Relaxed structures: I4/mmm TiAl3(001) on Pnma TiSi(110)

8 cells of TiAl3(001) on 3 of TiSi(110), with [100] along [1-10]; the film is strained by −1.9% and −2.5% in the plane and +0.8% along its normal. The learned potential PET-MAD placed the film on the substrate, for up to three pairs of terminations. DFT then relaxed up to 6 Å on each side of the interface, with the rest of the substrate held and the rest of the film rigid, and the same atoms of each slab alone.

The strained slab of I4/mmm TiAl3(001) alone (72 Al and 24 Ti atoms), relaxed in r2SCAN+rVV10:
96
Lattice="0 7.4433 0 -14.9643 0 0 0 0 24" pbc="T T F"
Al -13.128 3.121 6.521
Al -9.38 3.121 6.521
Al -5.646 3.121 6.521
Al -1.898 3.121 6.521
Al -13.121 6.843 6.522
Al -9.387 6.843 6.521
Al -5.639 6.843 6.521
Al -1.905 6.843 6.522
Ti -11.254 1.264 6.698
Ti -7.513 1.257 6.698
Ti -3.772 1.264 6.698
Ti -0.031 1.257 6.698
Ti -11.254 4.978 6.698
Ti -7.513 4.986 6.698
Ti -3.772 4.978 6.698
Ti -0.031 4.986 6.698
Al -13.124 1.261 8.785
Al -9.383 1.26 8.785
Al -5.642 1.261 8.785
Al -1.901 1.26 8.785
Al -11.254 3.121 8.789
Al -7.513 3.121 8.794
Al -3.772 3.121 8.789
Al -0.031 3.121 8.794
Al -13.124 4.982 8.785
Al -9.383 4.982 8.785
Al -5.642 4.982 8.785
Al -1.901 4.982 8.785
Al -11.254 6.843 8.794
Al -7.513 6.843 8.789
Al -3.772 6.843 8.794
Al -0.031 6.843 8.789
Al -11.254 1.262 10.937
Al -7.513 1.26 10.937
Al -3.772 1.262 10.937
Al -0.031 1.26 10.937
Al -11.254 4.981 10.937
Al -7.513 4.983 10.937
Al -3.772 4.981 10.937
Al -0.031 4.983 10.937
Ti -13.125 3.121 10.984
Ti -9.383 3.121 10.984
Ti -5.643 3.121 10.984
Ti -1.901 3.121 10.984
Ti -13.124 6.843 10.984
Ti -9.384 6.843 10.984
Ti -5.642 6.843 10.984
Ti -1.902 6.843 10.984
Al -13.124 1.261 13.13
Al -9.383 1.261 13.13
Al -5.642 1.261 13.13
Al -1.901 1.261 13.13
Al -11.255 3.121 13.132
Al -7.514 3.121 13.132
Al -3.773 3.121 13.132
Al -0.032 3.121 13.132
Al -13.124 4.983 13.13
Al -9.383 4.983 13.13
Al -5.642 4.983 13.13
Al -1.901 4.983 13.13
Al -11.255 6.843 13.132
Al -7.514 6.843 13.132
Al -3.773 6.843 13.132
Al -0.032 6.843 13.132
Al -13.124 3.121 15.246
Al -9.383 3.121 15.246
Al -5.642 3.121 15.246
Al -1.901 3.121 15.246
Al -13.124 6.843 15.246
Al -9.383 6.843 15.246
Al -5.642 6.843 15.246
Al -1.901 6.843 15.246
Ti -11.253 1.26 15.293
Ti -7.511 1.26 15.293
Ti -3.77 1.26 15.293
Ti -0.029 1.26 15.293
Ti -11.253 4.982 15.293
Ti -7.511 4.982 15.293
Ti -3.77 4.982 15.293
Ti -0.029 4.982 15.293
Al -13.127 1.263 17.375
Al -9.386 1.263 17.375
Al -5.645 1.263 17.375
Al -1.904 1.263 17.375
Al -11.255 3.123 17.374
Al -7.514 3.123 17.374
Al -3.773 3.123 17.374
Al -0.032 3.123 17.374
Al -13.127 4.984 17.375
Al -9.386 4.984 17.375
Al -5.645 4.984 17.375
Al -1.904 4.984 17.375
Al -11.255 6.845 17.374
Al -7.514 6.845 17.374
Al -3.773 6.845 17.374
Al -0.032 6.845 17.374

The interface (72 Al, 48 Si and 72 Ti atoms), relaxed in r2SCAN+rVV10:
192
Lattice="0 7.4433 0 -14.9643 0 0 0 0 38.4" pbc="T T F"
Si -13.129 0.611 6.955
Si -8.141 0.611 6.955
Si -3.152 0.611 6.955
Ti -10.615 0.014 7.572
Ti -5.627 0.014 7.572
Ti -0.639 0.014 7.572
Ti -14.362 2.746 8.073
Ti -9.374 2.746 8.073
Ti -4.386 2.746 8.073
Si -11.831 2.145 8.156
Si -6.843 2.145 8.156
Si -1.855 2.145 8.156
Si -14.331 5.261 8.426
Si -9.343 5.261 8.426
Si -4.355 5.261 8.426
Ti -11.873 4.509 9.084
Ti -6.884 4.509 9.084
Ti -1.896 4.509 9.084
Ti -13.111 7.362 9.483
Ti -8.123 7.362 9.483
Ti -3.135 7.362 9.483
Si -10.696 6.593 9.903
Si -5.708 6.593 9.903
Si -0.72 6.593 9.903
Si -13.149 2.371 10.207
Si -8.161 2.371 10.207
Si -3.172 2.371 10.207
Ti -10.604 1.622 10.581
Ti -5.616 1.622 10.581
Ti -0.628 1.622 10.581
Ti -14.319 4.509 11.022
Ti -9.331 4.509 11.022
Ti -4.343 4.509 11.022
Si -11.732 3.751 11.489
Si -6.744 3.751 11.489
Si -1.756 3.751 11.489
Si -14.239 6.955 11.755
Si -9.251 6.955 11.755
Si -4.263 6.955 11.755
Ti -11.835 6.202 12.175
Ti -6.847 6.202 12.175
Ti -1.859 6.202 12.175
Ti -13.11 1.627 12.627
Ti -8.121 1.627 12.627
Ti -3.133 1.627 12.627
Si -10.698 0.879 13.045
Si -5.71 0.879 13.045
Si -0.722 0.879 13.045
Si -13.192 4.101 13.323
Si -8.204 4.101 13.323
Si -3.216 4.101 13.323
Ti -10.616 3.353 13.741
Ti -5.627 3.353 13.741
Ti -0.639 3.353 13.741
Ti -14.33 6.24 14.209
Ti -9.348 6.234 14.175
Ti -4.34 6.252 14.174
Si -11.765 5.5 14.584
Si -6.755 5.508 14.579
Si -1.774 5.487 14.604
Si -9.228 1.238 14.928
Si -4.244 1.288 14.878
Si -14.236 1.241 14.968
Ti -11.801 0.512 15.373
Ti -6.796 0.529 15.391
Ti -1.834 0.506 15.391
Ti -13.101 3.406 15.829
Ti -8.079 3.412 15.777
Ti -3.117 3.395 15.878
Si -10.646 2.628 16.176
Si -5.646 2.648 16.226
Si -0.688 2.617 16.269
Si -13.149 5.913 16.438
Si -3.198 5.892 16.411
Si -8.138 5.968 16.393
Ti -10.553 5.115 16.725
Ti -5.609 5.138 16.756
Ti -0.644 5.112 16.823
Ti -4.354 0.519 17.247
Ti -9.273 0.534 17.475
Ti -14.337 0.471 17.55
Si -11.736 7.173 17.946
Si -9.215 2.975 18.081
Si -1.981 7.332 18.054
Si -6.619 7.157 18.224
Si -14.35 2.969 18.264
Ti -6.854 2.227 18.417
Ti -11.805 2.29 18.384
Si -4.327 2.787 18.385
Ti -1.905 2.337 18.495
Ti -13.046 5.055 18.738
Ti -3.192 5.082 18.706
Ti -8.174 5.213 18.653
Si -5.835 4.467 19.115
Si -10.586 4.564 19.091
Si -0.492 5.903 19.132
Ti -4.153 0.365 20.125
Al -9.89 2.041 20.464
Ti -11.799 0.169 20.597
Ti -7.912 0.226 20.629
Al -13.612 2.078 20.602
Ti -0.55 3.957 20.686
Ti -0.582 0.294 20.781
Ti -7.922 3.916 20.846
Ti -4.199 3.929 20.928
Al -6.07 2.05 21.043
Ti -11.819 3.945 21.027
Al -9.791 5.84 20.998
Al -6.049 5.911 21.042
Al -2.388 2.116 21.087
Al -2.413 5.872 21.114
Al -13.668 5.83 21.169
Al -9.851 0.276 22.92
Al -13.616 0.287 22.978
Al -6.149 0.255 23.038
Al -2.375 0.261 23.041
Al -11.736 2.069 22.959
Al -8.011 2.095 22.95
Al -0.497 2.101 22.979
Al -13.618 3.92 23.034
Al -9.876 3.926 22.976
Al -6.13 3.958 23.025
Al -2.366 3.96 23.045
Al -11.721 5.845 23.03
Al -7.997 5.832 23.004
Al -4.26 2.115 23.06
Al -4.263 5.811 23.085
Al -0.52 5.839 23.064
Al -11.736 0.249 25.132
Al -8.009 0.247 25.147
Ti -13.614 2.093 25.134
Ti -9.862 2.097 25.121
Al -11.74 3.957 25.143
Al -8 3.96 25.14
Ti -9.873 5.827 25.137
Ti -6.132 5.839 25.137
Ti -2.384 5.829 25.147
Al -4.258 0.243 25.164
Al -0.516 0.252 25.172
Ti -6.13 2.093 25.15
Ti -2.396 2.099 25.151
Al -4.266 3.966 25.18
Al -0.513 3.955 25.159
Ti -13.612 5.833 25.161
Al -13.611 0.242 27.297
Al -9.87 0.242 27.297
Al -6.129 0.242 27.297
Al -2.388 0.242 27.297
Al -11.742 2.102 27.299
Al -8.001 2.102 27.299
Al -4.26 2.102 27.299
Al -0.518 2.102 27.299
Al -13.611 3.964 27.297
Al -9.87 3.964 27.297
Al -6.129 3.964 27.297
Al -2.388 3.964 27.297
Al -11.742 5.824 27.299
Al -8.001 5.824 27.299
Al -4.26 5.824 27.299
Al -0.518 5.824 27.299
Al -13.611 2.102 29.413
Al -9.87 2.102 29.413
Al -6.129 2.102 29.413
Al -2.388 2.102 29.413
Al -13.611 5.824 29.413
Al -9.87 5.824 29.413
Al -6.129 5.824 29.413
Al -2.388 5.824 29.413
Ti -11.739 0.241 29.46
Ti -7.998 0.241 29.46
Ti -4.257 0.241 29.46
Ti -0.516 0.241 29.46
Ti -11.739 3.962 29.46
Ti -7.998 3.962 29.46
Ti -4.257 3.962 29.46
Ti -0.516 3.962 29.46
Al -13.614 0.244 31.542
Al -9.873 0.244 31.542
Al -6.131 0.244 31.542
Al -2.39 0.244 31.542
Al -11.742 2.104 31.541
Al -8 2.104 31.541
Al -4.259 2.104 31.541
Al -0.518 2.104 31.541
Al -13.614 3.965 31.542
Al -9.873 3.965 31.542
Al -6.131 3.965 31.542
Al -2.39 3.965 31.542
Al -11.742 5.826 31.541
Al -8 5.826 31.541
Al -4.259 5.826 31.541
Al -0.518 5.826 31.541

The interface (72 Al, 48 Si and 72 Ti atoms), relaxed in r2SCAN+rVV10:
192
Lattice="0 7.4433 0 -14.9643 0 0 0 0 38.4" pbc="T T F"
Ti -13.018 5.649 7.121
Ti -8.03 5.649 7.121
Ti -3.042 5.649 7.121
Si -10.524 4.837 7.192
Si -5.536 4.837 7.192
Si -0.548 4.837 7.192
Si -13.182 0.673 7.417
Si -8.194 0.673 7.417
Si -3.206 0.673 7.417
Ti -10.599 7.326 8.071
Ti -5.611 7.326 8.071
Ti -0.623 7.326 8.071
Ti -14.327 2.788 8.498
Ti -9.339 2.788 8.498
Ti -4.351 2.788 8.498
Si -11.782 2.088 8.667
Si -6.794 2.088 8.667
Si -1.806 2.088 8.667
Si -14.282 5.229 9.181
Si -9.294 5.229 9.181
Si -4.306 5.229 9.181
Ti -11.848 4.489 9.554
Ti -6.86 4.489 9.554
Ti -1.872 4.489 9.554
Ti -13.114 7.371 9.999
Ti -8.126 7.371 9.999
Ti -3.138 7.371 9.999
Si -10.722 6.614 10.462
Si -5.734 6.614 10.462
Si -0.746 6.614 10.462
Si -13.161 2.362 10.696
Si -8.173 2.362 10.696
Si -3.185 2.362 10.696
Ti -10.61 1.622 11.1
Ti -5.622 1.622 11.1
Ti -0.634 1.622 11.1
Ti -14.329 4.475 11.607
Ti -9.341 4.475 11.607
Ti -4.353 4.475 11.607
Si -11.75 3.738 12.003
Si -6.762 3.738 12.003
Si -1.774 3.738 12.003
Si -14.242 6.939 12.273
Si -9.254 6.939 12.273
Si -4.266 6.939 12.273
Ti -11.831 6.191 12.691
Ti -6.843 6.191 12.691
Ti -1.855 6.191 12.691
Ti -13.11 1.627 13.161
Ti -8.121 1.627 13.161
Ti -3.133 1.627 13.161
Si -10.684 0.879 13.569
Si -5.706 0.869 13.585
Si -0.704 0.88 13.577
Si -13.189 4.104 13.848
Si -8.201 4.095 13.864
Si -3.214 4.096 13.851
Ti -5.622 3.344 14.248
Ti -10.615 3.355 14.257
Ti -0.632 3.353 14.256
Ti -14.343 6.222 14.767
Ti -9.351 6.217 14.764
Ti -4.365 6.207 14.769
Si -11.789 5.484 15.163
Si -6.798 5.471 15.183
Si -1.819 5.481 15.163
Si -9.246 1.222 15.437
Si -4.247 1.212 15.434
Si -14.23 1.209 15.466
Ti -11.821 0.495 15.84
Ti -6.835 0.472 15.921
Ti -1.849 0.49 15.858
Ti -13.092 3.38 16.267
Ti -8.103 3.356 16.301
Ti -3.091 3.361 16.272
Si -10.687 2.641 16.671
Si -5.636 2.638 16.663
Si -0.657 2.647 16.671
Si -13.224 5.786 17.135
Si -3.245 5.725 17.154
Si -8.219 5.766 17.153
Ti -10.677 5.085 17.397
Ti -5.672 5.054 17.443
Ti -0.701 5.096 17.396
Ti -9.381 0.544 17.911
Ti -4.343 0.527 17.916
Ti -14.356 0.557 18.075
Si -11.771 7.165 18.318
Si -1.827 7.169 18.329
Si -6.783 7.147 18.487
Si -9.411 3.089 18.608
Si -4.174 3.079 18.551
Si -14.203 3.463 18.576
Ti -12.03 2.186 18.715
Ti -6.915 2.242 18.685
Ti -1.703 2.205 18.78
Al -14.364 5.904 20.311
Al -10.387 6.046 20.265
Al -3.36 6.103 20.341
Al -8.466 0.422 20.537
Al -12.357 4.146 20.51
Al -1.371 4.199 20.479
Al -12.538 0.284 20.623
Al -5.237 0.486 20.555
Al -14.353 2.136 20.588
Al -5.091 4.012 20.649
Al -1.212 0.293 20.661
Al -10.431 2.084 20.741
Al -8.646 3.999 20.748
Al -6.845 5.833 20.675
Al -3.279 2.158 20.79
Al -6.875 2.279 21.167
Ti -12.462 2.201 22.598
Ti -1.256 2.232 22.59
Al -14.341 4.098 22.579
Ti -12.455 5.912 22.584
Ti -8.73 5.926 22.649
Ti -1.278 5.922 22.596
Al -14.349 0.312 22.719
Al -10.608 0.302 22.745
Al -10.602 4.075 22.735
Al -3.126 4.097 22.742
Ti -5.004 5.929 22.663
Al -3.13 0.327 22.768
Ti -8.777 2.19 22.841
Ti -4.958 2.227 22.832
Al -6.861 0.315 22.858
Al -6.871 4.103 22.953
Al -12.486 0.338 24.836
Al -1.244 0.34 24.844
Al -14.348 2.209 24.808
Al -12.493 4.065 24.825
Al -1.237 4.073 24.827
Al -14.345 5.919 24.817
Al -10.624 5.917 24.846
Al -8.757 0.331 24.892
Al -4.978 0.337 24.894
Al -10.631 2.202 24.867
Al -6.868 2.197 24.925
Al -3.102 2.213 24.869
Al -8.758 4.075 24.904
Al -4.974 4.079 24.901
Al -6.867 5.936 24.91
Al -3.11 5.924 24.851
Ti -14.348 0.342 27.003
Ti -10.607 0.342 27.003
Ti -6.866 0.342 27.003
Ti -3.125 0.342 27.003
Ti -14.348 4.064 27.003
Ti -10.607 4.064 27.003
Ti -6.866 4.064 27.003
Ti -3.125 4.064 27.003
Al -12.478 2.203 27.062
Al -8.737 2.203 27.062
Al -4.996 2.203 27.062
Al -1.255 2.203 27.062
Al -12.478 5.924 27.062
Al -8.737 5.924 27.062
Al -4.996 5.924 27.062
Al -1.255 5.924 27.062
Al -12.479 0.342 29.214
Al -8.738 0.342 29.214
Al -4.997 0.342 29.214
Al -1.256 0.342 29.214
Al -14.349 2.203 29.211
Al -10.608 2.203 29.211
Al -6.867 2.203 29.211
Al -3.125 2.203 29.211
Al -12.479 4.064 29.214
Al -8.738 4.064 29.214
Al -4.997 4.064 29.214
Al -1.256 4.064 29.214
Al -14.349 5.925 29.211
Al -10.608 5.925 29.211
Al -6.867 5.925 29.211
Al -3.125 5.925 29.211
Ti -12.479 2.201 31.294
Ti -8.738 2.201 31.294
Ti -4.997 2.201 31.294
Ti -1.256 2.201 31.294
Ti -12.479 5.922 31.294
Ti -8.738 5.922 31.294
Ti -4.997 5.922 31.294
Ti -1.256 5.922 31.294
Al -14.349 0.34 31.375
Al -10.608 0.34 31.375
Al -6.867 0.34 31.375
Al -3.126 0.34 31.375
Al -14.349 4.061 31.375
Al -10.608 4.061 31.375
Al -6.867 4.061 31.375
Al -3.126 4.061 31.375

The strained slab of I4/mmm TiAl3(001) alone (72 Al and 24 Ti atoms), relaxed in r2SCAN+rVV10:
96
Lattice="0 7.4433 0 -14.9643 0 0 0 0 24" pbc="T T F"
Al -12.853 0.334 6.62
Al -8.386 0.334 6.62
Al -5.37 0.334 6.62
Al -0.904 0.334 6.62
Al -10.619 1.83 6.619
Al -3.137 1.83 6.619
Al -14.361 2.56 6.619
Al -6.878 2.56 6.619
Al -12.127 4.056 6.62
Al -9.111 4.056 6.62
Al -4.645 4.056 6.62
Al -1.63 4.056 6.62
Al -14.36 5.551 6.619
Al -6.878 5.551 6.619
Al -10.62 6.282 6.619
Al -3.137 6.282 6.619
Ti -12.49 2.195 8.672
Ti -8.749 2.195 8.672
Ti -5.008 2.195 8.672
Ti -1.267 2.195 8.672
Ti -12.49 5.916 8.672
Ti -8.749 5.917 8.672
Ti -5.008 5.916 8.672
Ti -1.267 5.917 8.672
Al -14.361 0.334 8.87
Al -10.62 0.334 8.879
Al -6.878 0.334 8.87
Al -3.138 0.334 8.879
Al -14.361 4.055 8.879
Al -10.619 4.056 8.87
Al -6.879 4.055 8.879
Al -3.137 4.056 8.87
Al -12.481 0.334 10.888
Al -8.756 0.334 10.888
Al -4.999 0.334 10.888
Al -1.274 0.334 10.888
Al -14.361 2.182 10.883
Al -10.62 2.205 10.883
Al -6.878 2.182 10.883
Al -3.137 2.205 10.883
Al -12.498 4.055 10.888
Al -8.74 4.055 10.888
Al -5.015 4.055 10.888
Al -1.258 4.056 10.888
Al -14.361 5.927 10.883
Al -10.62 5.904 10.883
Al -6.878 5.927 10.883
Al -3.137 5.904 10.883
Ti -14.36 0.333 13.015
Ti -10.618 0.333 13.015
Ti -6.877 0.333 13.015
Ti -3.136 0.333 13.015
Ti -14.36 4.054 13.015
Ti -10.618 4.054 13.015
Ti -6.877 4.054 13.015
Ti -3.136 4.054 13.015
Al -12.49 2.193 13.074
Al -8.749 2.193 13.074
Al -5.008 2.193 13.074
Al -1.267 2.193 13.074
Al -12.49 5.915 13.074
Al -8.749 5.915 13.074
Al -5.008 5.915 13.074
Al -1.267 5.915 13.074
Al -12.49 0.333 15.226
Al -8.749 0.333 15.226
Al -5.008 0.333 15.226
Al -1.267 0.333 15.226
Al -14.36 2.194 15.223
Al -10.619 2.194 15.223
Al -6.878 2.194 15.223
Al -3.137 2.194 15.223
Al -12.49 4.055 15.226
Al -8.749 4.055 15.226
Al -5.008 4.055 15.226
Al -1.267 4.055 15.226
Al -14.36 5.915 15.223
Al -10.619 5.915 15.223
Al -6.878 5.915 15.223
Al -3.137 5.915 15.223
Ti -12.491 2.191 17.306
Ti -8.75 2.191 17.306
Ti -5.008 2.191 17.306
Ti -1.268 2.191 17.306
Ti -12.491 5.913 17.306
Ti -8.75 5.913 17.306
Ti -5.008 5.913 17.306
Ti -1.268 5.913 17.306
Al -14.361 0.33 17.387
Al -10.62 0.33 17.387
Al -6.879 0.33 17.387
Al -3.138 0.33 17.387
Al -14.361 4.052 17.387
Al -10.62 4.052 17.387
Al -6.879 4.052 17.387
Al -3.138 4.052 17.387
